Relaxed structures: In0.3125Al0.125Ga0.5625As/In0.4375Al0.5Ga0.0625As on In0.375Al0.625As(001)

Each layer is strained to the substrate's lattice, and an alloy is one quasirandom cell.

Bulk In0.3125Al0.125Ga0.5625As, strained in its (001) plane (2 Al, 16 As, 9 Ga and 5 In atoms), relaxed in r2SCAN+rVV10:
32
Lattice="8.235 0 0 0 8.235 0 0 0 11.5137" pbc="T T T"
Ga 4.137 4.134 0.635
Ga 8.218 4.136 0.633
Ga 4.14 8.218 0.65
In 8.214 8.224 0.65
As 2.047 4.121 1.957
As 6.191 4.206 2.047
As 2.156 0.004 2.072
As 6.083 8.138 2.164
In 2.051 2.102 3.597
In 6.183 2.092 3.597
In 2.05 6.14 3.598
Ga 6.175 6.132 3.595
As 4.209 6.067 5.058
As 8.138 6.176 5.123
As 8.234 2.053 5.217
As 4.116 2.165 5.151
Ga 8.219 4.134 6.55
Ga 4.134 4.138 6.55
In 4.131 8.211 6.556
Al 8.217 8.215 6.56
As 2.073 4.131 7.921
As 6.163 4.12 7.943
As 6.269 0 8.048
As 1.963 8.224 8.025
Ga 2.061 6.145 9.35
Al 2.062 2.088 9.354
Ga 6.176 2.092 9.36
Ga 6.175 6.145 9.355
As 8.227 2.165 10.707
As -0.001 6.078 10.687
As 4.12 6.176 10.742
As 4.133 2.059 10.765

A superlattice of the two layers (16 Al, 48 As, 14 Ga and 18 In atoms), relaxed in r2SCAN:
96
Lattice="8.235 0 0 0 8.235 0 0 0 34.8594" pbc="T T T"
Ga 8.2 4.162 0.573
In 8.203 8.197 0.625
Ga 4.153 4.152 0.664
Ga 4.162 8.192 0.662
As 2.025 4.124 1.925
As 2.151 8.231 2.047
As 6.211 4.227 2.055
As 6.097 8.115 2.177
In 2.04 2.101 3.569
In 6.192 2.092 3.579
In 2.04 6.135 3.58
Ga 6.182 6.128 3.62
As 4.112 2.162 5.125
As 4.196 6.061 5.053
As 8.147 6.173 5.13
As 0.001 2.047 5.206
Ga 4.129 4.128 6.541
Ga 8.222 4.125 6.543
In 4.126 8.212 6.543
Al 8.219 8.214 6.556
As 2.07 4.122 7.918
As 6.164 4.114 7.934
As 1.959 8.221 8.021
As 6.27 8.231 8.037
Al 2.053 2.083 9.348
Ga 2.053 6.139 9.346
Ga 6.18 6.14 9.349
Ga 6.18 2.088 9.354
As 4.127 2.052 10.74
As 8.227 2.167 10.717
As 8.234 6.068 10.703
As 4.117 6.177 10.724
Ga 4.127 4.127 12.111
Ga 4.134 8.219 12.142
Ga 8.219 4.129 12.183
In 8.217 8.225 12.169
As 2.085 4.117 13.486
As 2.167 0.005 13.584
As 6.14 4.193 13.554
As 6.069 8.148 13.657
In 2.113 2.092 15.128
In 6.124 2.084 15.119
In 2.106 6.148 15.119
Ga 6.123 6.14 15.072
As 8.117 6.085 16.506
As 8.233 2.147 16.641
As 4.236 6.17 16.66
As 4.123 2.056 16.796
Al 8.195 4.155 18.018
Al 4.154 4.149 18.071
Al 4.16 8.197 18.1
In 8.196 8.194 18.065
As 2.045 4.242 19.349
As 6.187 4.125 19.473
As 2.149 8.128 19.507
As 6.088 0.003 19.63
In 2.07 2.119 20.905
Al 6.166 2.116 20.923
Al 2.069 6.128 20.909
Al 6.165 6.13 20.92
As -0.001 6.089 22.272
As 4.116 6.063 22.289
As 4.226 2.168 22.399
As 8.131 2.157 22.38
Al 4.142 4.151 23.815
Ga 8.198 4.158 23.808
In 4.152 8.2 23.818
In 8.2 8.207 23.822
As 2.063 4.128 25.136
As 6.159 4.236 25.248
As 2.058 0.009 25.345
As 6.177 8.136 25.457
In 2.077 2.131 26.831
In 6.161 2.126 26.828
In 2.077 6.122 26.835
Al 6.166 6.127 26.83
As 8.129 6.051 28.284
As 0.001 2.178 28.398
As 4.232 6.159 28.352
As 4.12 2.069 28.465
Al 4.147 4.145 29.776
Al 8.203 4.15 29.819
Al 4.153 8.202 29.773
In 8.203 8.2 29.783
As 2.081 4.228 31.113
As 6.148 4.12 31.222
As 2.167 8.13 31.205
As 6.07 0.003 31.314
In 2.109 2.091 32.646
Al 6.137 2.09 32.645
Al 2.104 6.148 32.632
Al 6.138 6.151 32.634
As 0.001 6.098 33.923
As 8.129 2.144 34.046
As 4.126 6.161 34.075
As 4.236 2.064 34.195
